Relaxed structures: I4/mmm Sr4P2O(110) on I-42d CuGaSe2(101)

2 cells of Sr4P2O(110) on 3 of CuGaSe2(101), with [1-10] along [11-1]; the film is strained by +0.2% and −4.1% in the plane and +1.2% along its normal. The learned potential PET-MAD placed the film on the substrate, for up to three pairs of terminations. DFT then relaxed up to 6 Å on each side of the interface, with the rest of the substrate held and the rest of the film rigid, and the same atoms of each slab alone.

The interface (30 Cu, 30 Ga, 14 O, 28 P, 60 Se and 56 Sr atoms), relaxed in r2SCAN+rVV10:
218
Lattice="-2.7971 6.1885 0 -13.9858 -6.1885 0 0 0 64" pbc="T T F"
Se -15.368 -0.883 7.737
Se -9.774 -0.883 7.737
Se -4.179 -0.883 7.737
Se -12.672 -3.274 8.748
Se -9.874 2.914 8.748
Se -4.28 2.914 8.748
Ga -14.379 0.838 8.925
Ga -8.784 0.838 8.925
Ga -3.19 0.838 8.925
Ga -11.201 -1.532 9.522
Ga -5.606 -1.532 9.522
Ga -2.809 4.657 9.522
Se -12.502 0.423 10.301
Se -6.907 0.423 10.301
Se -1.313 0.423 10.301
Cu -13.873 -3.852 10.742
Cu -11.076 2.336 10.742
Cu -5.482 2.336 10.742
Se -15.382 -2.083 11.438
Se -9.787 -2.083 11.438
Se -6.99 4.105 11.438
Cu -14.018 -0.21 12.054
Cu -8.424 -0.21 12.054
Cu -2.829 -0.21 12.054
Se -12.592 -4.522 12.673
Se -9.795 1.666 12.673
Se -4.201 1.666 12.673
Ga -11.189 -2.662 13.314
Ga -8.392 3.527 13.314
Ga -2.797 3.527 13.314
Se -12.609 -0.798 13.937
Se -7.015 -0.798 13.937
Se -4.217 5.39 13.937
Ga -13.986 -5.124 14.561
Ga -11.189 1.065 14.561
Ga -5.594 1.065 14.561
Se -9.79 -3.251 15.204
Se -6.993 2.938 15.204
Se -1.399 2.938 15.204
Cu -13.986 -1.397 15.809
Cu -8.392 -1.397 15.809
Cu -5.594 4.791 15.809
Se -15.363 0.466 16.433
Se -9.768 0.466 16.433
Se -4.174 0.466 16.433
Cu -11.189 -3.859 17.056
Cu -8.392 2.329 17.056
Cu -2.797 2.329 17.056
Se -12.587 -2.006 17.661
Se -6.993 -2.006 17.661
Se -4.196 4.183 17.661
Ga -11.189 -0.133 18.304
Ga -5.594 -0.133 18.304
Ga -2.797 6.055 18.304
Se -12.609 1.73 18.928
Se -7.014 1.73 18.928
Se -1.42 1.73 18.928
Ga -13.986 -2.595 19.551
Ga -8.392 -2.595 19.551
Ga -5.594 3.593 19.551
Se -15.384 -0.722 20.195
Se -9.79 -0.722 20.195
Se -4.196 -0.722 20.195
Cu -13.986 1.131 20.799
Cu -8.392 1.131 20.799
Cu -2.797 1.131 20.799
Se -12.566 -3.194 21.423
Se -9.768 2.994 21.423
Se -4.174 2.994 21.423
Cu -11.189 -1.331 22.047
Cu -5.594 -1.331 22.047
Cu -2.797 4.858 22.047
Se -12.587 0.523 22.651
Se -6.993 0.523 22.651
Se -1.399 0.523 22.651
Ga -13.986 -3.793 23.294
Ga -11.189 2.396 23.294
Ga -5.594 2.396 23.294
Se -15.406 -1.93 23.918
Se -9.812 -1.93 23.918
Se -7.014 4.259 23.918
Ga -13.986 -0.066 24.542
Ga -8.392 -0.066 24.542
Ga -2.797 -0.066 24.542
Se -12.587 -4.382 25.185
Se -9.79 1.806 25.185
Se -4.196 1.806 25.185
Cu -11.189 -2.529 25.789
Cu -8.392 3.66 25.789
Cu -2.797 3.66 25.789
Se -12.566 -0.665 26.413
Se -6.971 -0.665 26.413
Se -4.174 5.523 26.413
Cu -14.018 -4.995 27.015
Cu -5.593 1.199 27.05
Cu -11.154 1.176 27.096
Se -9.778 -3.138 27.63
Se -6.996 3.066 27.617
Se -1.396 3.058 27.583
Ga -2.836 -1.244 28.247
Ga -13.939 -1.342 28.306
Ga -8.352 -1.308 28.295
Se -15.334 0.581 28.756
Se -9.675 0.628 28.942
Se -4.161 0.66 28.898
Ga -11.145 -3.767 29.533
Ga -8.237 2.527 29.627
Ga -2.694 2.53 29.552
Cu -0.511 0.485 29.984
Se -4.198 4.406 30.136
Se -7.037 -1.933 30.227
Cu -11.467 0.062 30.244
Se -12.626 -1.989 30.277
Cu -5.908 0.115 30.34
Se -13.074 1.301 31.42
Se -6.825 1.972 31.453
Se -1.448 2.052 31.496
Cu -5.025 3.407 32.213
Cu -13.957 -2.144 32.44
Sr -2.663 5.587 32.744
Sr -8.186 -0.483 32.837
Cu -9.847 -3.296 32.911
Sr -3.33 0.501 33.729
O -0.739 1.028 34.303
O -9.202 1.144 34.331
P -4.229 3.542 34.268
P -14.224 -1.129 34.426
Sr -11.527 0.182 34.391
P -5.847 -0.825 34.628
Sr -7.03 2.59 34.571
Sr -12.473 -3.991 34.664
P -9.919 -2.369 34.79
Sr -1.664 2.758 35.824
Sr -10.066 2.905 35.845
Sr -8.478 -0.103 36.237
Sr -3.309 5.8 36.16
P -12.967 -4.168 37.694
Sr -5.298 -0.881 37.702
Sr -13.816 -0.822 37.651
O -2.284 4.259 37.697
O -7.851 -1.869 37.768
P -11.15 0.458 37.781
P -7.38 2.207 37.82
Sr -10.251 -2.927 37.898
P -2.743 0.475 37.955
Sr -4.609 3.056 38.012
Sr -8.498 -0.298 39.473
Sr -9.895 2.796 39.473
Sr -1.504 2.796 39.473
Sr -2.903 5.891 39.473
Sr -12.356 -3.859 41.189
P -9.688 -2.66 41.19
P -14.299 -1.029 41.188
P -5.907 -1.03 41.188
Sr -11.632 0.168 41.188
Sr -3.241 0.168 41.188
O -9.198 1.247 41.19
O -0.807 1.247 41.19
Sr -6.762 2.329 41.189
P -4.093 3.529 41.19
Sr -8.497 -0.298 42.906
Sr -9.896 2.796 42.906
Sr -1.505 2.796 42.906
Sr -2.902 5.891 42.906
P -12.9 -4.124 44.621
Sr -10.233 -2.926 44.621
O -7.8 -1.847 44.623
Sr -13.755 -0.765 44.621
Sr -5.363 -0.765 44.621
P -11.086 0.435 44.623
P -2.695 0.435 44.623
P -7.306 2.065 44.621
Sr -4.639 3.262 44.621
O -2.206 4.341 44.623
Sr -8.498 -0.298 46.339
Sr -9.895 2.796 46.339
Sr -1.504 2.796 46.339
Sr -2.903 5.891 46.339
Sr -12.356 -3.859 48.054
P -9.688 -2.66 48.056
P -14.299 -1.029 48.054
P -5.907 -1.03 48.054
Sr -11.632 0.168 48.054
Sr -3.241 0.168 48.054
O -9.198 1.247 48.056
O -0.807 1.247 48.056
Sr -6.762 2.329 48.054
P -4.093 3.529 48.056
Sr -8.497 -0.298 49.772
Sr -9.896 2.796 49.772
Sr -1.505 2.796 49.772
Sr -2.902 5.891 49.772
P -12.936 -4.034 51.45
Sr -13.75 -0.82 51.45
Sr -5.358 -0.82 51.45
P -7.341 2.154 51.45
Sr -10.198 -2.966 51.451
O -7.79 -1.862 51.481
P -11.109 0.471 51.452
P -2.718 0.471 51.452
Sr -4.604 3.222 51.451
O -2.196 4.327 51.481
Sr -8.55 -0.19 53.022
Sr -2.956 5.998 53.022
Sr -9.946 2.906 53.407
Sr -1.554 2.906 53.407
Sr -12.479 -3.8 54.69
P -9.813 -2.626 54.66
P -14.274 -0.857 54.666
P -5.882 -0.857 54.666
Sr -11.6 0.302 54.691
Sr -3.209 0.302 54.691
Sr -6.884 2.388 54.69
P -4.219 3.563 54.66
O -9.126 1.079 54.995
O -0.735 1.079 54.995
Sr -8.306 -0.74 56.301
Sr -2.712 5.448 56.301

The strained slab of I4/mmm Sr4P2O(110) alone (14 O, 28 P and 56 Sr atoms), relaxed in r2SCAN+rVV10:
98
Lattice="-2.7971 6.1885 0 -13.9858 -6.1885 0 0 0 38.4" pbc="T T F"
Sr -8.295 -0.756 7.516
Sr -2.705 5.431 7.516
O -9.111 1.056 8.809
O -0.722 1.055 8.808
Sr -12.444 -3.846 9.162
P -9.811 -2.608 9.155
P -5.893 -0.857 9.15
P -14.288 -0.849 9.15
Sr -11.591 0.247 9.158
Sr -3.208 0.267 9.155
Sr -6.859 2.361 9.159
P -4.213 3.572 9.155
Sr -9.942 2.884 10.403
Sr -1.54 2.889 10.403
Sr -8.538 -0.207 10.794
Sr -2.954 5.977 10.794
O -7.785 -1.879 12.33
O -2.189 4.31 12.33
P -12.944 -4.046 12.359
Sr -10.186 -2.999 12.376
Sr -13.733 -0.852 12.374
Sr -5.337 -0.861 12.374
P -11.097 0.467 12.356
P -2.708 0.47 12.357
P -7.35 2.147 12.36
Sr -4.588 3.179 12.375
Sr -8.493 -0.31 14.05
Sr -2.898 5.878 14.05
Sr -9.89 2.784 14.05
Sr -1.499 2.784 14.05
Sr -12.351 -3.872 15.766
P -9.683 -2.672 15.767
P -14.294 -1.042 15.765
P -5.902 -1.042 15.765
Sr -11.627 0.155 15.766
Sr -3.236 0.156 15.766
O -9.194 1.235 15.767
O -0.802 1.235 15.767
Sr -6.757 2.317 15.766
P -4.088 3.516 15.767
Sr -8.492 -0.31 17.483
Sr -9.891 2.784 17.483
Sr -1.5 2.784 17.483
Sr -2.898 5.878 17.483
P -12.895 -4.136 19.198
Sr -10.229 -2.939 19.199
O -7.795 -1.859 19.2
Sr -13.75 -0.777 19.199
Sr -5.359 -0.777 19.199
P -11.081 0.422 19.2
P -2.69 0.422 19.2
P -7.301 2.052 19.198
Sr -4.634 3.25 19.199
O -2.201 4.329 19.2
Sr -8.493 -0.31 20.916
Sr -9.89 2.784 20.916
Sr -1.499 2.784 20.916
Sr -2.898 5.878 20.916
Sr -12.351 -3.872 22.632
P -9.683 -2.672 22.633
P -14.294 -1.042 22.631
P -5.902 -1.042 22.631
Sr -11.627 0.155 22.631
Sr -3.236 0.156 22.631
O -9.194 1.235 22.633
O -0.802 1.235 22.633
Sr -6.757 2.317 22.632
P -4.088 3.516 22.633
Sr -8.492 -0.31 24.349
Sr -9.891 2.784 24.349
Sr -1.5 2.784 24.349
Sr -2.898 5.878 24.349
P -12.931 -4.047 26.027
Sr -10.193 -2.978 26.029
Sr -13.745 -0.832 26.027
Sr -5.354 -0.832 26.027
P -11.104 0.458 26.029
P -2.713 0.458 26.029
P -7.337 2.142 26.027
Sr -4.599 3.21 26.029
O -7.785 -1.874 26.058
O -2.191 4.314 26.058
Sr -8.545 -0.203 27.599
Sr -2.951 5.986 27.599
Sr -9.941 2.894 27.984
Sr -1.55 2.894 27.984
P -9.808 -2.638 29.237
P -14.269 -0.87 29.244
P -5.878 -0.87 29.244
P -4.214 3.55 29.237
Sr -12.474 -3.813 29.267
Sr -11.595 0.289 29.268
Sr -3.204 0.289 29.268
Sr -6.879 2.376 29.267
O -9.121 1.067 29.572
O -0.73 1.067 29.572
Sr -8.301 -0.753 30.878
Sr -2.707 5.436 30.878

The interface (30 Cu, 30 Ga, 14 O, 28 P, 60 Se and 56 Sr atoms), relaxed in r2SCAN+rVV10:
218
Lattice="-2.7971 6.1885 0 -13.9858 -6.1885 0 0 0 64" pbc="T T F"
Se -12.968 1.667 7.467
Se -7.374 1.667 7.467
Se -1.78 1.667 7.467
Cu -14.066 -5.806 8.157
Cu -11.269 0.382 8.157
Cu -5.675 0.382 8.157
Cu -14.308 -3.24 8.752
Cu -8.714 -3.24 8.752
Cu -5.917 2.949 8.752
Se -15.28 -0.962 9.05
Se -9.686 -0.962 9.05
Se -4.092 -0.962 9.05
Ga -13.901 1.01 9.558
Ga -8.307 1.01 9.558
Ga -2.712 1.01 9.558
Se -12.566 -3.348 10.303
Se -9.768 2.841 10.303
Se -4.174 2.84 10.303
Ga -11.184 -1.436 10.9
Ga -5.59 -1.436 10.9
Ga -2.793 4.752 10.9
Se -12.591 0.419 11.538
Se -6.996 0.419 11.538
Se -1.402 0.419 11.538
Cu -13.991 -3.923 12.142
Cu -11.194 2.265 12.142
Cu -5.6 2.265 12.142
Se -15.363 -2.063 12.765
Se -9.768 -2.063 12.765
Se -6.971 4.126 12.765
Cu -13.986 -0.2 13.389
Cu -8.392 -0.199 13.389
Cu -2.797 -0.199 13.389
Se -12.587 -4.535 13.994
Se -9.79 1.654 13.994
Se -4.196 1.654 13.994
Ga -11.189 -2.662 14.637
Ga -8.392 3.527 14.637
Ga -2.797 3.527 14.637
Se -12.609 -0.798 15.26
Se -7.015 -0.798 15.26
Se -4.217 5.39 15.26
Ga -13.986 -5.124 15.884
Ga -11.189 1.065 15.884
Ga -5.594 1.065 15.884
Se -9.79 -3.251 16.527
Se -6.993 2.938 16.527
Se -1.399 2.938 16.527
Cu -13.986 -1.397 17.132
Cu -8.392 -1.397 17.132
Cu -5.594 4.791 17.132
Se -15.363 0.466 17.756
Se -9.768 0.466 17.756
Se -4.174 0.466 17.756
Cu -11.189 -3.859 18.379
Cu -8.392 2.329 18.379
Cu -2.797 2.329 18.379
Se -12.587 -2.006 18.984
Se -6.993 -2.006 18.984
Se -4.196 4.183 18.984
Ga -11.189 -0.133 19.627
Ga -5.594 -0.133 19.627
Ga -2.797 6.055 19.627
Se -12.609 1.73 20.251
Se -7.014 1.73 20.251
Se -1.42 1.73 20.251
Ga -13.986 -2.595 20.874
Ga -8.392 -2.595 20.874
Ga -5.594 3.593 20.874
Se -15.384 -0.722 21.517
Se -9.79 -0.722 21.517
Se -4.196 -0.722 21.517
Cu -13.986 1.131 22.122
Cu -8.392 1.131 22.122
Cu -2.797 1.131 22.122
Se -12.566 -3.194 22.746
Se -9.768 2.994 22.746
Se -4.174 2.994 22.746
Cu -11.189 -1.331 23.37
Cu -5.594 -1.331 23.37
Cu -2.797 4.858 23.37
Se -12.587 0.523 23.974
Se -6.993 0.523 23.974
Se -1.399 0.523 23.974
Ga -13.986 -3.793 24.617
Ga -11.189 2.396 24.617
Ga -5.594 2.396 24.617
Se -15.406 -1.93 25.241
Se -9.812 -1.93 25.241
Se -7.014 4.259 25.241
Ga -13.986 -0.066 25.865
Ga -8.392 -0.066 25.865
Ga -2.797 -0.066 25.865
Se -12.598 -4.378 26.521
Se -9.829 1.764 26.532
Se -4.164 1.824 26.477
Cu -11.189 -2.522 27.118
Cu -8.442 3.633 27.075
Cu -2.74 3.632 27.161
Se -6.957 -0.653 27.71
Se -4.124 5.518 27.684
Se -12.577 -0.67 27.751
Cu -5.543 1.166 28.295
Cu -14.023 -4.942 28.395
Cu -11.209 1.207 28.469
Se -6.933 3.037 28.819
Se -9.805 -3.117 28.971
Se -1.488 3.008 29.098
Ga -8.388 -1.291 29.545
Ga -2.77 -1.189 29.53
Ga -14.057 -1.301 29.596
Se -4.147 0.66 30.143
Se -15.354 0.63 30.18
Ga -8.723 2.599 30.253
Se -9.82 0.522 30.382
Ga -10.987 -3.78 31.189
Ga -2.711 2.429 31.221
Se -12.694 -1.979 31.427
Se -6.898 -1.813 31.423
Se -4.523 4.114 31.46
Sr -16.608 -0.121 32.873
Sr -4.021 -0.425 32.972
Sr -11.868 0.49 33.002
P -2.011 2.051 33.392
Sr -8.606 -1.076 34.175
Sr -13.436 -2.552 34.421
O -11.105 -1.444 34.485
O -5.927 4.346 34.656
P -14.439 0.441 34.761
P -6.073 0.423 34.964
P -10.618 2.31 34.99
Sr -7.823 2.981 35.125
Sr -4.332 2.908 35.541
Sr -10.501 -3.262 36.093
Sr -3.307 -0.338 36.426
Sr -11.649 -0.118 36.386
Sr -15.049 0.345 37.774
P -13.084 -2.509 37.928
Sr -6.647 0.435 37.912
O -3.987 1.536 37.889
O -12.649 1.453 38.003
Sr -10.291 2.662 38.131
P -9.31 -0.855 38.239
P -7.514 3.684 38.184
P -3.702 5.34 38.27
Sr -1.808 2.573 38.379
Sr -10.568 -3.213 39.713
Sr -11.966 -0.119 39.713
Sr -3.575 -0.119 39.713
Sr -4.974 2.976 39.713
Sr -13.702 -2.746 41.428
O -11.265 -1.664 41.429
Sr -8.832 -0.585 41.428
P -14.556 0.613 41.428
P -6.165 0.613 41.428
P -10.776 2.243 41.43
P -2.385 2.243 41.43
Sr -8.107 3.443 41.428
O -5.671 4.525 41.429
Sr -3.237 5.604 41.428
Sr -10.568 -3.213 43.145
Sr -11.967 -0.119 43.146
Sr -3.575 -0.119 43.146
Sr -4.973 2.976 43.145
P -13.158 -2.481 44.861
P -9.377 -0.851 44.863
Sr -15.1 0.348 44.861
Sr -6.709 0.348 44.861
O -12.664 1.431 44.862
O -4.272 1.43 44.862
Sr -10.23 2.51 44.861
Sr -1.839 2.51 44.861
P -7.563 3.707 44.861
P -3.783 5.337 44.863
Sr -10.568 -3.213 46.579
Sr -11.966 -0.119 46.578
Sr -3.575 -0.119 46.578
Sr -4.974 2.976 46.579
Sr -13.702 -2.746 48.294
O -11.265 -1.664 48.295
Sr -8.832 -0.585 48.294
P -14.556 0.613 48.294
P -6.165 0.613 48.294
P -10.776 2.243 48.296
P -2.385 2.243 48.296
Sr -8.107 3.443 48.294
O -5.671 4.525 48.295
Sr -3.237 5.604 48.294
Sr -10.568 -3.213 50.011
Sr -11.967 -0.119 50.012
Sr -3.575 -0.119 50.012
Sr -4.973 2.976 50.011
P -13.122 -2.571 51.69
P -9.354 -0.887 51.692
Sr -15.105 0.403 51.69
Sr -6.714 0.403 51.69
O -12.673 1.445 51.721
O -4.282 1.445 51.721
Sr -10.265 2.549 51.691
Sr -1.874 2.549 51.691
P -7.528 3.618 51.69
P -3.76 5.301 51.692
Sr -11.914 -0.226 53.262
Sr -3.522 -0.226 53.262
Sr -10.518 -3.323 53.647
Sr -4.923 2.866 53.647
Sr -13.579 -2.805 54.93
Sr -8.863 -0.718 54.931
P -14.581 0.441 54.906
P -6.19 0.441 54.906
P -10.65 2.209 54.899
P -2.259 2.209 54.899
Sr -7.985 3.384 54.93
Sr -3.269 5.47 54.931
O -11.338 -1.496 55.235
O -5.743 4.692 55.235
Sr -12.158 0.324 56.541
Sr -3.766 0.324 56.541
